Relaxed point defects in AgCSO3F3 (R-3)

Each is one defect in a periodic cell, named by the atoms that it adds and removes. Nearby atoms may have rearranged, and its site needn't be the most stable one. Unless it was free, the lattice is the bulk crystal's, which may come from another functional.

C in place of one F atom (Ag8C9F23O24S8, charge +1), loosely relaxed in r2SCAN+rVV10:
72
Lattice="-10.2937 0 0 -5.1469 -8.9146 0 -5.1469 -2.9715 10.8461" pbc="T T T"
F -11.513 -5.914 1.029
F -9.717 -7.155 1.132
F -9.54 -4.977 1.082
F -7.139 -2.545 1.14
F -8.977 -1.358 1.143
F -3.775 -1.367 1.157
F -7.028 -0.366 1.231
F -1.841 -0.35 1.231
F -1.928 -2.537 1.255
F -4.616 -7.103 1.365
F -6.394 -5.832 1.355
F -4.4 -4.926 1.446
C -10.274 -6.003 1.528
C -7.73 -1.439 1.617
C -2.532 -1.411 1.654
C -5.151 -5.971 1.829
S -10.33 -5.97 3.368
S -7.766 -1.509 3.464
S -2.61 -1.403 3.497
O -11.075 -7.166 3.731
S -5.19 -5.976 3.662
O -11.031 -4.733 3.7
O -8.928 -5.97 3.767
O -8.516 -2.725 3.773
O -3.346 -2.622 3.833
O -6.361 -1.565 3.846
O -13.592 -9.203 3.862
O -8.448 -9.093 3.855
O -11.502 -1.432 3.901
O -5.902 -7.196 4.007
O -14.072 -5.99 4.035
O -5.869 -4.742 4.022
Ag -10.377 -8.907 5.306
Ag -12.923 -4.317 5.257
Ag -10.397 -2.936 5.26
Ag -7.824 -4.447 5.357
Ag -12.854 -7.463 5.485
Ag -7.809 -7.336 5.494
Ag -5.178 -2.865 5.549
Ag -15.453 -8.861 5.554
O -9.925 -6.757 6.458
O -12.307 -2.484 6.75
O -11.96 -5.51 6.923
O -9.782 -4.363 6.916
O -14.348 -10.318 7.021
O -12.189 -9.163 7.038
O -14.796 -7.022 7.005
O -14.82 -4.583 7.048
O -7.136 -2.693 6.954
O -9.238 -10.168 7.113
O -17.397 -8.983 7.113
O -6.634 -5.829 7.082
S -10.518 -5.626 7.163
S -12.936 -10.374 7.368
S -18.097 -10.237 7.355
S -15.505 -5.815 7.406
C -10.312 -5.822 8.785
C -17.933 -10.525 9.172
C -12.914 -10.417 9.213
C -15.454 -5.853 9.248
F -16.643 -10.709 9.473
F -13.486 -2.694 9.519
F -13.659 -11.446 9.636
F -11.657 -10.567 9.649
C -9.798 -6.749 9.58
F -13.417 -9.272 9.69
F -16.165 -6.898 9.696
F -14.183 -5.978 9.65
F -15.97 -4.72 9.741
F -18.4 -9.457 9.834
F -10.398 -7.892 9.804
F -8.708 -6.593 10.275

C in place of one F atom (Ag8C9F23O24S8, charge -1), loosely relaxed in r2SCAN+rVV10:
72
Lattice="-10.2937 0 0 -5.1469 -8.9146 0 -5.1469 -2.9715 10.8461" pbc="T T T"
F -9.987 -7.059 0.777
F -11.61 -5.597 0.929
F -9.533 -4.921 0.881
F -7.479 -2.305 1.033
F -4.567 -7.127 1.206
F -6.318 -5.819 1.164
F -12.525 -9.044 1.302
C -10.357 -5.888 1.324
F -4.308 -4.957 1.291
F -12.136 -2.654 1.268
F -3.609 -1.361 1.334
F -9.303 -1.154 1.367
F -1.614 -0.483 1.412
C -5.089 -5.982 1.672
C -8.001 -1.248 1.679
C -2.358 -1.533 1.789
S -10.284 -5.997 3.158
O -11.067 -7.185 3.444
O -8.86 -6.126 3.414
S -5.16 -6.036 3.507
S -7.792 -1.502 3.487
O -10.874 -4.748 3.606
O -6.345 -1.591 3.643
S -2.432 -1.641 3.62
O -5.868 -7.277 3.785
O -8.498 -2.727 3.789
O -14.064 -6.046 3.915
O -5.892 -4.832 3.875
O -3.197 -2.85 3.886
O -8.269 -9.333 3.985
O -13.525 -9.219 4.07
O -11.338 -1.691 4.051
Ag -10.407 -9.022 5.118
Ag -7.926 -4.624 5.227
Ag -7.639 -7.407 5.395
Ag -12.646 -4.58 5.372
Ag -5.195 -3.025 5.406
Ag -12.693 -7.425 5.493
Ag -15.428 -8.945 5.581
Ag -10.294 -3.147 5.728
O -9.736 -7.154 6.175
O -9.239 -10.362 6.944
O -14.645 -4.722 6.917
O -7.08 -2.801 6.929
O -12.134 -9.278 7.043
O -17.39 -9.184 7.039
O -11.682 -5.924 6.955
O -6.496 -5.887 6.97
O -9.461 -4.873 6.956
O -14.706 -7.156 7.051
O -12.301 -2.704 7.079
O -14.285 -10.428 7.163
S -10.207 -6.175 7.257
S -15.387 -5.9 7.332
S -12.848 -10.488 7.396
S -18.145 -10.383 7.371
C -12.709 -10.552 9.233
C -18.238 -10.322 9.205
C -15.398 -5.811 9.169
F -11.423 -10.686 9.596
F -8.574 -9.194 9.589
F -15.905 -4.634 9.574
F -18.918 -11.382 9.672
F -17.003 -10.325 9.713
F -13.191 -9.41 9.745
F -16.164 -6.801 9.653
F -14.154 -5.937 9.652
F -8.261 -2.672 9.729
C -10.725 -4.401 9.97
F -8.962 -5.959 10.053
C -10.248 -5.65 10.093
F -11.037 -6.708 10.245

C in place of one O atom (Ag8C9F24O23S8, charge +2), loosely relaxed in r2SCAN+rVV10:
72
Lattice="-10.2937 0 0 -5.1469 -8.9146 0 -5.1469 -2.9715 10.8461" pbc="T T T"
F -6.3 -5.856 1.133
F -4.296 -4.984 1.079
F -8.996 -1.467 1.144
F -4.541 -7.155 1.197
F -7.2 -2.716 1.211
F -7.016 -0.538 1.159
F -1.932 -0.492 1.223
F -9.94 -6.724 1.256
F -2.082 -2.67 1.316
F -3.897 -1.447 1.283
F -11.722 -5.465 1.407
F -9.728 -4.549 1.398
C -5.043 -5.977 1.569
C -7.746 -1.563 1.603
C -2.634 -1.516 1.714
C -10.451 -5.602 1.752
S -5.057 -5.86 3.421
S -7.779 -1.498 3.455
S -10.322 -5.845 3.633
S -2.607 -1.443 3.566
O -5.674 -4.576 3.712
O -13.654 -9.19 3.762
O -13.934 -5.942 3.815
O -8.428 -9.104 3.897
O -5.834 -7.009 3.865
O -8.902 -5.848 3.94
O -8.487 -2.723 3.86
O -11.483 -1.458 3.905
O -6.383 -1.472 3.871
O -11.087 -7.037 3.956
O -3.32 -2.636 4.017
C -11.139 -4.347 4.246
Ag -15.508 -8.862 5.329
Ag -7.473 -4.491 5.29
Ag -10.305 -8.955 5.438
Ag -12.914 -7.634 5.43
Ag -12.781 -4.636 5.368
Ag -7.661 -7.432 5.511
Ag -10.12 -3.147 5.509
Ag -5.181 -2.865 5.503
O -14.551 -4.77 6.733
O -14.319 -10.525 6.776
O -11.686 -5.942 6.921
O -12.125 -2.762 6.915
O -9.064 -10.402 7.02
O -12.218 -9.311 7.02
O -17.212 -9.233 7.005
O -14.662 -7.201 6.99
O -9.6 -7.22 6.952
O -6.424 -5.876 6.963
O -9.536 -4.779 6.968
O -7.083 -2.849 7.04
S -12.946 -10.53 7.328
S -17.941 -10.445 7.349
S -10.277 -5.993 7.336
S -15.299 -5.925 7.274
C -15.206 -5.74 9.116
C -17.916 -10.489 9.201
C -13.155 -10.508 9.173
C -10.319 -5.986 9.204
F -13.739 -9.362 9.531
F -13.93 -5.83 9.503
F -15.718 -4.563 9.473
F -18.643 -11.524 9.63
F -16.657 -10.608 9.639
F -11.054 -7.017 9.614
F -9.07 -6.099 9.647
F -10.858 -4.838 9.607
F -8.759 -2.629 9.553
F -11.943 -10.594 9.721
F -18.441 -9.347 9.659
F -15.918 -6.731 9.661

C in place of one O atom (Ag8C9F24O23S8, charge +1, atomic moments summing to 0.6 μB), loosely relaxed in r2SCAN+rVV10:
72
Lattice="-10.2937 0 0 -5.1469 -8.9146 0 -5.1469 -2.9715 10.8461" pbc="T T T"
F -9.892 -6.802 1.118
F -6.384 -5.845 1.131
F -4.369 -4.988 1.141
F -6.963 -0.479 1.137
F -4.637 -7.156 1.214
F -7.15 -2.655 1.225
F -8.944 -1.406 1.161
F -1.954 -0.461 1.177
F -11.672 -5.538 1.266
F -9.681 -4.627 1.28
F -2.09 -2.64 1.276
F -3.912 -1.428 1.258
C -5.14 -5.979 1.602
C -10.402 -5.688 1.639
C -7.688 -1.494 1.614
C -2.645 -1.489 1.685
S -5.172 -5.91 3.45
S -10.312 -5.895 3.495
S -7.703 -1.428 3.461
S -2.615 -1.409 3.532
O -13.592 -9.134 3.786
O -8.446 -9.076 3.846
O -11.074 -7.094 3.8
O -5.956 -7.07 3.847
O -14.056 -5.997 3.844
O -8.896 -5.866 3.824
O -5.791 -4.634 3.768
O -6.3 -1.389 3.848
O -8.384 -2.663 3.858
O -11.494 -1.419 3.878
O -3.335 -2.603 3.958
C -11.085 -4.545 4.279
Ag -12.843 -4.634 5.302
Ag -15.466 -8.842 5.369
Ag -7.613 -4.51 5.381
Ag -10.145 -3.093 5.355
Ag -10.288 -8.913 5.472
Ag -12.837 -7.534 5.469
Ag -7.694 -7.426 5.523
Ag -5.197 -2.882 5.485
O -14.345 -10.543 6.801
O -14.551 -4.747 6.791
O -12.148 -2.719 6.935
O -9.09 -10.372 7.028
O -12.249 -9.308 7.009
O -17.242 -9.191 7.022
O -14.646 -7.182 7.017
O -11.628 -6.051 7.04
O -6.414 -5.867 6.991
O -9.49 -4.851 7.04
O -7.085 -2.836 7.047
O -9.529 -7.29 7.056
S -12.971 -10.527 7.321
S -15.291 -5.91 7.301
S -17.964 -10.413 7.354
S -10.221 -6.052 7.416
C -15.207 -5.738 9.139
C -13.159 -10.497 9.16
C -17.95 -10.441 9.2
C -10.235 -6.048 9.263
F -13.743 -9.349 9.52
F -13.936 -5.826 9.545
F -15.726 -4.565 9.509
F -18.677 -11.475 9.642
F -13.904 -11.531 9.564
F -16.69 -10.562 9.642
F -11.942 -10.576 9.707
F -18.474 -9.299 9.667
F -10.966 -7.079 9.701
F -15.923 -6.735 9.673
F -8.985 -6.156 9.724
F -10.777 -4.901 9.689

S in place of one F atom (Ag8C8F23O24S9, charge -1), loosely relaxed in r2SCAN+rVV10:
72
Lattice="-10.2937 0 0 -5.1469 -8.9146 0 -5.1469 -2.9715 10.8461" pbc="T T T"
F -9.854 -7.03 1.001
F -9.59 -4.862 1.046
F -11.604 -5.718 1.064
F -4.623 -7.075 1.177
F -6.407 -5.809 1.182
F -4.419 -4.897 1.185
F -3.746 -1.487 1.219
F -1.76 -0.575 1.226
F -12.258 -2.752 1.25
F -7.275 -2.631 1.332
F -9.082 -1.401 1.292
F -7.128 -0.429 1.333
C -10.342 -5.881 1.493
C -5.15 -5.924 1.627
C -2.5 -1.601 1.678
C -7.824 -1.491 1.752
S -10.306 -5.924 3.328
S -5.142 -5.931 3.469
S -2.537 -1.56 3.519
O -8.889 -5.979 3.648
S -7.817 -1.49 3.587
O -11.04 -7.137 3.655
O -10.968 -4.696 3.73
O -8.372 -9.232 3.827
O -5.874 -7.138 3.827
O -14.031 -5.965 3.833
O -5.823 -4.693 3.823
O -13.644 -9.164 3.938
O -3.279 -2.757 3.891
O -11.431 -1.579 3.917
O -6.404 -1.51 3.939
O -8.538 -2.691 3.967
Ag -10.323 -8.857 5.293
Ag -7.674 -4.501 5.348
Ag -12.842 -7.455 5.438
Ag -7.737 -7.379 5.358
Ag -12.789 -4.49 5.419
Ag -15.487 -8.931 5.516
Ag -5.153 -2.989 5.516
Ag -10.352 -3.008 5.642
O -11.63 -6.018 6.815
O -9.484 -4.866 6.766
O -9.543 -7.299 6.876
O -9.223 -10.324 6.994
O -12.136 -9.242 6.999
O -17.374 -9.145 6.991
O -6.498 -5.937 7.001
O -14.656 -4.759 7.018
O -14.272 -10.402 7.125
O -14.709 -7.2 7.054
O -7.041 -2.765 7.078
O -12.286 -2.666 7.056
S -10.224 -6.042 7.269
S -12.849 -10.432 7.427
S -18.113 -10.34 7.372
S -15.393 -5.959 7.386
C -18.147 -10.253 9.211
C -15.421 -5.941 9.226
C -10.273 -5.864 9.176
C -12.759 -10.36 9.264
F -10.925 -7.057 9.523
F -8.936 -6.13 9.511
F -8.425 -9.103 9.592
S -10.954 -4.42 9.643
F -18.845 -11.282 9.713
F -11.48 -10.45 9.665
F -16.893 -10.297 9.679
F -13.276 -9.197 9.69
F -16.187 -6.954 9.662
F -14.182 -6.081 9.705
F -15.938 -4.781 9.659
F -13.452 -11.372 9.79

One Ag vacancy (Ag15C16F48O48S16, charge -1), loosely relaxed in r2SCAN+rVV10:
143
Lattice="2.5734 -7.4289 10.8461 -7.7203 1.4858 10.8461 -10.2937 -8.9146 0" pbc="T T T"
F -6.412 -5.824 1.19
F -2.052 -2.65 1.178
C -2.578 -1.499 1.629
S -5.164 -5.934 3.491
S -2.582 -1.489 3.471
O -8.401 -9.196 3.835
O -10.993 -7.144 3.84
O -8.877 -5.926 3.801
O -5.834 -4.689 3.832
O -3.321 -2.699 3.819
O -1.189 -1.5 3.843
O -3.294 -0.262 3.801
O -5.904 -7.13 3.857
O -3.754 -5.966 3.852
Ag -5.213 -8.897 5.378
Ag -7.919 -7.546 5.445
Ag -7.726 -4.517 5.401
Ag -2.538 -4.415 5.381
Ag -12.663 -7.538 5.452
Ag -5.139 -2.965 5.457
Ag -0.003 -2.746 5.452
O -7.015 -11.64 7.023
O -9.098 -10.357 7.001
O -12.139 -9.226 7.003
O -6.949 -9.202 7.047
O -9.633 -7.155 7.007
O -4.453 -7.199 7.019
O -6.56 -5.963 6.986
O -11.709 -5.87 7.046
O -1.421 -5.922 7.005
O -4.432 -4.759 6.989
O -9.563 -4.709 7.036
O 0.702 -4.712 6.983
O -1.923 -2.751 7.047
O -7.046 -2.718 6.998
O -4 -1.473 7.029
S -7.706 -10.403 7.373
S -5.154 -5.968 7.353
S -10.292 -5.927 7.379
S -0.008 -5.924 7.351
S -7.717 -1.481 7.36
S -2.582 -1.494 7.375
C -12.879 -10.394 9.217
C -7.711 -10.416 9.215
C -2.569 -10.398 9.204
C -5.157 -5.952 9.197
C -10.284 -5.933 9.221
C 0 -5.929 9.195
C -7.716 -1.482 9.204
F -16.155 -6.977 9.637
F -0.728 -6.961 9.644
F -14.166 -6.068 9.649
F 1.258 -6.05 9.643
F -5.68 -4.799 9.644
F -8.444 -11.447 9.663
F -3.302 -11.427 9.654
F -11.624 -10.517 9.676
F -6.455 -10.54 9.673
F -8.234 -9.27 9.677
F -13.401 -9.241 9.665
F -3.093 -9.249 9.658
F -11.014 -6.962 9.676
F -5.888 -6.977 9.657
F -9.025 -6.053 9.673
F -3.9 -6.069 9.65
F -10.808 -4.785 9.683
F -0.527 -4.784 9.652
F -8.449 -2.511 9.654
F -3.321 -2.504 9.679
F -6.459 -1.605 9.653
F -8.239 -0.333 9.655
F -7.211 -14.506 12.011
F -8.994 -13.24 12.027
F -12.127 -12.354 12.041
F -7.006 -12.329 12.016
F -14.899 -10.062 12.01
F -9.775 -10.065 12.039
F -4.628 -10.061 12.035
F -16.681 -8.794 12.009
F -11.555 -8.793 12.04
F -6.412 -8.794 12.038
F -1.261 -8.811 12.016
F -14.694 -7.883 12.02
F -9.565 -7.887 12.041
F -4.424 -7.883 12.035
F 0.726 -7.901 12.016
F -12.349 -5.607 12.047
F -7.203 -5.595 12.036
F -2.043 -5.617 12.028
F -8.982 -4.322 12.045
F -3.823 -4.345 12.032
F -12.143 -3.43 12.04
F -6.991 -3.418 12.036
C -7.734 -13.36 12.474
C -15.427 -8.915 12.47
C -10.299 -8.916 12.49
C -5.154 -8.913 12.487
C -12.877 -4.457 12.493
C -2.567 -4.47 12.486
C -7.723 -4.445 12.491
S -12.864 -13.398 14.331
S -7.722 -13.367 14.316
S -15.435 -8.923 14.311
S -10.298 -8.919 14.333
S -5.152 -8.91 14.332
S -7.715 -4.448 14.335
O -16.142 -10.153 14.642
O -11.459 -13.446 14.697
O -13.541 -12.163 14.694
O -8.406 -12.125 14.667
O -11.017 -10.13 14.694
O -5.877 -10.117 14.692
O -14.018 -8.959 14.66
O -8.887 -8.937 14.688
O -3.744 -8.929 14.692
O -10.983 -7.687 14.694
O -5.84 -7.676 14.682
O -8.453 -5.654 14.686
O -3.317 -5.688 14.665
O -6.303 -4.499 14.681
O -8.377 -3.211 14.706
Ag -10.288 -11.95 16.225
Ag -15.477 -11.847 16.237
Ag -7.722 -7.422 16.233
Ag -2.511 -7.409 16.244
Ag -12.875 -10.393 16.299
Ag -7.72 -10.426 16.303
Ag -10.311 -5.939 16.3
Ag -5.127 -5.935 16.304
O -12.146 -14.582 17.825
O -14.251 -13.339 17.834
O -9.611 -10.14 17.844
O -11.696 -8.869 17.846
O -4.411 -7.705 17.848
O -7.036 -5.67 17.84
O -12.126 -12.14 17.858
O -6.554 -8.873 17.851
O -9.553 -7.7 17.859
S -12.84 -13.361 18.195
S -10.289 -8.907 18.207
C -12.848 -13.375 20.04
F -13.376 -12.229 20.495
F -9.033 -9.035 20.501
